Relaxed structures: In0.375Ga0.625As/InAs0.1875P0.8125 on InP(001)

Each layer is strained to the substrate's lattice, and an alloy is one quasirandom cell.

A superlattice of the two layers (As29Ga15In33P19), relaxed in r2SCAN:
96
Lattice="8.3226 0 0 0 8.3226 0 0 0 35.1299" pbc="T T T"
Ga 4.172 4.203 0.654
Ga 8.312 4.251 0.686
In 0.003 8.241 0.731
Ga 4.161 8.271 0.664
As 2.092 4.264 2.02
As 6.231 4.263 2.039
As 2.208 8.217 2.146
As 6.117 8.217 2.146
In 2.124 2.12 3.534
In 6.2 2.114 3.541
Ga 2.132 6.197 3.545
Ga 6.192 6.201 3.55
As 0.002 6.237 4.853
As 0.002 2.073 5.025
As 4.161 6.133 4.998
As 4.16 2.188 5.152
In 0.001 4.2 6.511
Ga 4.161 4.196 6.533
In 0.001 8.273 6.518
In 4.161 8.288 6.531
As 2.183 4.181 7.991
As 6.14 4.18 7.99
As 2.079 8.32 8.106
As 6.244 8.32 8.106
Ga 2.117 2.124 9.403
Ga 6.207 2.125 9.404
Ga 2.117 6.215 9.393
Ga 6.206 6.214 9.394
As 0.001 2.201 10.719
As 0.001 6.14 10.67
As 4.161 2.087 10.84
As 4.161 6.244 10.79
In 8.321 8.304 12.139
Ga 0.004 4.203 12.156
Ga 4.158 4.199 12.181
Ga 4.162 8.291 12.19
As 2.075 4.249 13.541
As 6.248 4.249 13.521
As 2.164 8.242 13.613
As 6.158 8.24 13.617
In 6.225 2.115 15.048
Ga 2.09 6.228 15.02
Ga 6.231 6.213 15.01
In 2.098 2.102 15.062
As 4.167 6.206 16.392
As 8.316 6.231 16.381
As 4.168 2.108 16.623
As 8.317 2.09 16.586
In 4.205 8.251 18.035
In 8.277 8.267 18.049
In 0.005 4.215 18.085
In 4.156 4.23 18.113
P 2.078 4.202 19.581
P 6.245 4.2 19.559
As 2.087 8.28 19.562
P 6.234 8.28 19.569
In 2.123 2.115 21.04
In 6.204 2.088 20.988
In 2.079 6.206 21.143
In 6.243 6.23 21.088
P 4.18 2.095 22.541
As 8.308 2.092 22.539
P 4.178 6.225 22.581
P 8.305 6.224 22.584
In 4.202 0.007 24.014
In 4.169 4.152 24.064
In 8.316 4.187 24.102
In 8.279 8.29 24.053
P 2.089 4.163 25.556
P 6.234 4.162 25.557
As 2.087 8.318 25.551
P 6.232 8.318 25.554
In 6.244 2.083 27.021
In 6.239 6.235 27.031
In 2.077 2.117 27.07
In 2.083 6.202 27.079
P 4.177 2.084 28.511
P 8.305 2.092 28.523
P 4.177 6.234 28.521
P 8.306 6.225 28.535
In 8.281 0.005 29.985
In 8.309 4.15 30.03
In 4.175 4.157 29.986
In 4.199 8.322 29.975
As 2.084 0.005 31.506
P 6.234 0.003 31.505
P 2.104 4.148 31.463
P 6.218 4.148 31.488
In 2.142 2.136 33.016
In 6.183 2.087 32.983
In 2.101 6.179 32.985
In 6.221 6.224 32.954
P 8.314 6.146 34.406
As 8.315 2.175 34.502
P 4.169 6.235 34.477
P 4.171 2.079 34.571
